Relaxed surfaces of Ta3GaC2 (P63/mmc)

Miller indices refer to the conventional cell with roughly a = 3.1 Å, c = 18.8 Å. A slab's termination, or an adsorbate's site, needn't be the most stable one. Unless it was free, the lattice is the bulk crystal's, which may come from another functional.

A (10-10) slab (16 C, 8 Ga and 24 Ta atoms), relaxed in r2SCAN:
48
Lattice="3.0953 0 0 0 18.9643 0 0 0 28.303" pbc="T T F"
Ga 0 4.741 7.599
Ta 1.548 2.63 8.569
Ta 1.548 6.852 8.569
C 0 1.299 9.141
C 0 8.183 9.141
Ta 1.548 0.129 10.214
Ta 1.548 9.353 10.214
Ga 1.548 4.741 10.261
C 0 10.8 10.922
C 0 17.646 10.922
Ta 0 2.583 11.076
Ta 0 6.899 11.076
C 1.548 1.32 11.948
C 1.548 8.162 11.948
Ta 1.548 11.913 11.872
Ta 1.548 16.533 11.872
Ga 0 14.223 12.545
Ta 0 0.054 12.863
Ga 0 4.741 12.888
Ta 0 9.428 12.863
C 1.548 10.81 13.648
C 1.548 17.636 13.648
Ta 1.548 2.577 13.721
Ta 1.548 6.905 13.721
Ta 0 12.059 14.582
Ta 0 16.387 14.582
C 0 1.328 14.655
C 0 8.154 14.655
Ta 1.548 9.537 15.44
Ga 1.548 14.223 15.415
Ta 1.548 18.91 15.44
Ga 1.548 4.741 15.759
Ta 0 2.431 16.431
Ta 0 7.051 16.431
C 0 10.802 16.355
C 0 17.644 16.355
Ta 1.548 12.065 17.227
Ta 1.548 16.381 17.227
C 1.548 1.318 17.381
C 1.548 8.164 17.381
Ga 0 14.223 18.042
Ta 0 9.611 18.089
Ta 0 18.835 18.089
C 1.548 10.781 19.162
C 1.548 17.665 19.162
Ta 0 12.112 19.734
Ta 0 16.334 19.734
Ga 1.548 14.223 20.704
